Relaxed surfaces of Na3Mo3MgCuO12 (Ia-3)

Miller indices refer to the conventional cell with roughly a = 12.7 Å. A slab's termination, or an adsorbate's site, needn't be the most stable one. Unless it was free, the lattice is the bulk crystal's, which may come from another functional.

A (100) slab (8 Cu, 8 Mg, 24 Mo, 24 Na and 96 O atoms), relaxed in r2SCAN with the first 68 atoms held:
160
Lattice="12.7486 0 0 0 12.7486 0 0 0 28.286" pbc="T T F"
Mo 6.374 3.187 11.623
Mo 0 9.561 11.623
Na 0 3.187 11.684
Na 6.374 9.561 11.684
O 12.274 0.65 11.984
O 0.474 5.725 11.984
O 6.848 7.024 11.984
O 5.9 12.099 11.984
O 3.728 1.231 12.58
O 9.02 5.143 12.58
O 2.646 7.606 12.58
O 10.103 11.517 12.58
O 7.606 2.524 12.702
O 5.143 3.85 12.702
O 11.517 8.898 12.702
O 1.231 10.224 12.702
Na 1.628 0 13.243
Mo 4.807 0 13.243
Na 8.002 0 13.243
Mo 11.181 0 13.243
Cu 3.187 3.187 13.243
Cu 9.561 3.187 13.243
Mo 1.567 6.374 13.243
Na 4.746 6.374 13.243
Mo 7.941 6.374 13.243
Na 11.12 6.374 13.243
Cu 3.187 9.561 13.243
Cu 9.561 9.561 13.243
O 1.231 2.524 13.784
O 11.517 3.85 13.784
O 5.143 8.898 13.784
O 7.606 10.224 13.784
O 10.103 1.231 13.906
O 2.646 5.143 13.906
O 9.02 7.606 13.906
O 3.728 11.517 13.906
O 5.9 0.65 14.502
O 6.848 5.725 14.502
O 0.474 7.024 14.502
O 12.274 12.099 14.502
Na 6.374 3.187 14.802
Na 0 9.561 14.802
Mo 0 3.187 14.863
Mo 6.374 9.561 14.863
O 3.85 2.646 15.199
O 8.898 3.728 15.199
O 2.524 9.02 15.199
O 10.224 10.103 15.199
O 1.928 0.474 15.781
O 10.82 5.9 15.781
O 4.446 6.848 15.781
O 8.303 12.274 15.781
O 12.099 1.928 15.956
O 0.65 4.446 15.956
O 7.024 8.303 15.956
O 5.725 10.82 15.956
Mg 0 0 16.43
Mg 6.374 0 16.43
Mo 3.187 1.567 16.43
Na 9.561 1.628 16.43
Na 3.187 4.746 16.43
Mo 9.561 4.807 16.43
Mg 0 6.374 16.43
Mg 6.374 6.374 16.43
Mo 3.187 7.941 16.43
Na 9.561 8.002 16.43
Na 3.187 11.12 16.43
Mo 9.561 11.181 16.43
O 11.44 2.643 7.504
O 1.308 3.732 7.504
O 7.683 9.017 7.504
O 5.066 10.106 7.504
Mo 0 3.187 8.467
Na 6.374 3.187 8.453
Na 0 9.561 8.453
Mo 6.374 9.561 8.467
O 8.573 2.362 8.689
O 4.176 4.013 8.689
O 10.55 8.736 8.689
O 2.199 10.387 8.689
O 10.735 0.32 9.389
O 2.014 6.054 9.389
O 8.388 6.694 9.389
O 4.36 12.429 9.389
O 0.6 1.84 9.565
O 12.148 4.534 9.565
O 5.774 8.214 9.565
O 6.974 10.909 9.565
Mo 9.449 1.46 9.901
Mo 3.299 4.914 9.901
Mo 9.674 7.834 9.901
Mo 3.075 11.289 9.901
Mg 12.639 0.091 10.143
Na 3.065 1.68 10.127
Na 9.684 4.694 10.127
Mg 0.109 6.283 10.143
Mg 6.484 6.465 10.143
Na 3.31 8.054 10.127
Na 9.439 11.069 10.127
Mg 6.265 12.657 10.143
O 5.77 1.917 10.505
O 6.978 4.457 10.505
O 0.604 8.292 10.505
O 12.145 10.831 10.505
O 8.229 0.402 10.672
O 4.519 5.972 10.672
O 10.893 6.777 10.672
O 1.855 12.346 10.672
O 10.097 2.606 11.092
O 2.651 3.768 11.092
O 9.025 8.98 11.092
O 3.723 10.143 11.092
O 7.049 1.925 16.916
O 5.699 4.45 16.916
O 12.073 8.299 16.916
O 0.675 10.824 16.916
O 4.429 0.464 17.103
O 8.319 5.91 17.103
O 1.945 6.838 17.103
O 10.804 12.285 17.103
O 2.482 2.689 17.595
O 10.267 3.686 17.595
O 3.893 9.063 17.595
O 8.856 10.06 17.595
Na 0 3.187 18.004
Mo 6.374 3.187 17.999
Mo 0 9.561 17.999
Na 6.374 9.561 18.004
O 0.506 0.604 18.377
O 12.242 5.77 18.377
O 5.868 6.979 18.377
O 6.881 12.144 18.377
O 5.119 2.531 19.031
O 7.63 3.843 19.031
O 1.256 8.905 19.031
O 11.493 10.218 19.031
O 9.117 1.14 19.463
O 3.631 5.234 19.463
O 10.006 7.514 19.463
O 2.743 11.609 19.463
Cu 9.492 3.017 19.612
Cu 3.257 3.358 19.612
Cu 9.631 9.391 19.612
Cu 3.118 9.732 19.612
Na 4.788 0.339 19.663
Na 7.96 6.036 19.663
Na 1.586 6.713 19.663
Na 11.162 12.41 19.663
Mo 1.576 0.221 19.779
Mo 11.173 6.154 19.779
Mo 4.798 6.595 19.779
Mo 7.95 12.528 19.779
O 2.556 1.652 20.201
O 10.192 4.722 20.201
O 3.818 8.026 20.201
O 8.931 11.097 20.201
O 6.832 0.174 21.025
O 5.916 6.2 21.025
O 12.29 6.548 21.025
O 0.458 12.575 21.025

A (110) slab (8 Cu, 8 Mg, 24 Mo, 24 Na and 96 O atoms), relaxed in r2SCAN with the first 102 atoms held:
160
Lattice="11.0406 0 0 -3.6802 10.4091 0 0 0 34.7533" pbc="T T F"
O 8.372 4.249 11.808
O 5.598 3.268 11.917
O 4.461 6.16 11.865
O 7.345 7.18 11.927
O 0.016 3.08 12.013
O 1.762 7.356 12.041
Na 10.14 0.636 12.115
Mo -0.935 4.565 12.121
Mo 2.745 5.866 12.159
Na 2.78 9.744 12.164
O 7.825 1.478 12.712
O -1.012 7.942 12.836
O 5.086 8.926 12.779
O 2.899 2.516 12.865
Na 2.78 0.028 13.267
Mo 4.616 2.624 13.267
Na 6.46 5.233 13.267
Mo -2.745 7.829 13.267
O 5.086 0.97 13.669
O -3.216 9.5 13.697
O -0.641 5.168 13.755
O 2.465 5.268 13.821
Mo 8.296 1.941 14.375
Na 0.9 3.267 14.369
Na 0.9 7.17 14.418
Mo 4.616 8.447 14.412
O 10.028 1.511 14.492
O 2.899 8.848 14.52
O 4.895 3.765 14.616
O 8.001 6.716 14.606
O 8.001 3.657 14.669
O 4.895 6.708 14.726
O 1.762 1.116 15.396
O 0.016 9.304 15.434
Mg 0 0 15.52
Cu 5.52 0 15.52
Cu -1.84 5.205 15.52
Mg 3.68 5.205 15.52
O 7.345 1.105 15.606
O 5.598 9.293 15.644
O 2.465 3.702 16.315
O -0.641 3.694 16.435
O 2.465 6.644 16.425
O -0.641 6.752 16.372
O 4.461 1.561 16.521
O -2.668 8.898 16.549
Mo 2.745 1.963 16.628
Na 6.46 3.239 16.623
Na 6.46 7.142 16.672
Mo -0.935 8.468 16.666
O 4.895 5.141 17.219
O 10.576 0.909 17.343
O 8.001 5.241 17.286
O 2.274 9.439 17.372
Mo 10.105 2.581 17.774
Na 0.9 5.176 17.774
Mo 2.745 7.785 17.774
Na 4.58 10.381 17.774
O 8.372 2.467 18.205
O 4.461 7.893 18.176
O 2.274 1.483 18.262
O -0.465 8.931 18.329
Na 4.58 0.665 18.876
Mo 4.616 4.543 18.882
Mo 8.296 5.844 18.92
Na -2.78 9.773 18.925
O 5.598 3.053 18.999
O 7.345 7.329 19.027
O 0.016 3.23 19.113
O 1.762 7.142 19.123
O 2.899 4.249 19.176
O -1.012 6.161 19.233
O 6.896 0.569 19.904
O 5.954 9.895 19.942
Cu 1.84 2.602 20.028
Mg 7.36 2.602 20.028
Mg 0 7.807 20.028
Cu 5.52 7.807 20.028
O 5.086 5.718 20.114
O 7.825 4.636 20.152
O 1.012 9.453 20.822
O 0.781 0.956 20.879
O 3.664 1.975 20.942
O -1.762 8.472 20.932
O 3.696 8.285 21.028
O 9.123 2.152 21.056
Na 2.78 5.841 21.13
Mo 2.745 9.769 21.136
Mo 10.105 0.661 21.173
Na -0.9 4.54 21.179
O 0.465 6.683 21.727
O 1.406 3.721 21.793
O 6.348 2.737 21.851
O 6.579 7.721 21.879
Na 2.78 0.028 22.281
Mo 4.616 2.624 22.281
Na 6.46 5.233 22.281
Mo -2.745 7.829 22.281
O 4.145 4.295 22.712
O 8.766 6.174 22.683
O 9.826 0.063 22.836
O 3.04 10.373 22.769
O 9.121 1.761 7.346
O 3.307 8.615 7.442
Na 2.068 1.876 7.859
O 4.317 0.198 8.17
O -2.62 10.37 8.167
O 0.29 3.151 8.618
Na 4.659 10.276 8.574
Mo 9.577 2.775 8.667
O 8.62 4.253 8.717
O 3.481 6.017 8.734
Mo 2.925 7.7 8.856
Na 1.001 5.241 9.111
O 1.164 7.571 9.201
Mo 4.565 0.807 9.743
Mo -2.827 9.661 9.731
O 6.259 1.384 9.93
O 3.41 2.189 9.864
Na 8.389 6.169 9.925
O -1.715 8.272 9.949
O 6.522 9.114 9.879
Na 4.366 4.338 9.992
O 9.098 1.843 10.147
O 3.737 8.583 10.191
O -0.469 5.795 10.912
Mg 0.062 7.903 10.892
O 1.169 0.495 10.985
O 2.233 4.625 11.012
O 0.573 9.951 10.996
Cu 1.754 2.505 11.093
Mg 7.436 2.537 11.093
Cu 5.466 7.865 11.074
Na 4.649 8.401 23.301
Na 8.021 1.948 23.362
Mo 0.943 7.16 23.414
Mo 0.953 3.269 23.473
O 4.246 1.507 23.566
O -0.755 3.706 23.628
O 2.655 6.705 23.61
O -2.341 8.954 23.644
O 0.737 8.891 23.845
O 1.083 1.504 23.853
Mg -3.618 10.307 24.303
Cu 5.4 0.013 24.481
O 7.474 3.875 24.534
Mg 3.772 5.132 24.51
Cu 9.05 5.155 24.468
O 1.953 4.175 24.587
O -0.097 6.33 24.55
O 5.292 6.533 24.576
O 6.414 1.34 25.374
O 6.486 9.059 25.448
O 4.788 3.867 25.628
O 8.08 6.621 25.58
Na -1.21 8.046 25.554
Mo 6.396 3.107 25.777
Mo 6.428 7.273 25.788
O 7.035 3.356 27.332
O 5.879 6.997 27.364
